Relaxed structures: PdSn with Cu on 2 of 12 Pd sites

The cell and atoms relaxed within their starting symmetry. The learned potential PET-MAD chose the sites of any additives.

The crystal (Cu2Pd10Sn12), relaxed in r2SCAN:
{"group": "P-1", "cell": {"a": 6.865, "b": 8.146, "c": 9.852, "alpha": 65.82, "beta": 78.57, "gamma": 72.63}, "sites": [["Cu", "1d", 0.5, 0, 0], ["Cu", "1h", 0.5, 0.5, 0.5], ["Pd", "1e", 0.5, 0.5, 0], ["Pd", "1f", 0.5, 0, 0.5], ["Pd", "2i", 0.1639, 0.6663, 0.836], ["Pd", "2i", 0.1645, 0.1681, 0.3357], ["Pd", "2i", 0.1739, 0.6608, 0.3387], ["Pd", "2i", 0.1746, 0.1613, 0.8387], ["Sn", "2i", 0.1105, 0.0289, 0.6407], ["Sn", "2i", 0.1156, 0.5213, 0.6418], ["Sn", "2i", 0.2222, 0.8034, 0.0332], ["Sn", "2i", 0.2258, 0.3031, 0.0318], ["Sn", "2i", 0.4437, 0.8619, 0.3044], ["Sn", "2i", 0.4498, 0.3585, 0.3068]]}
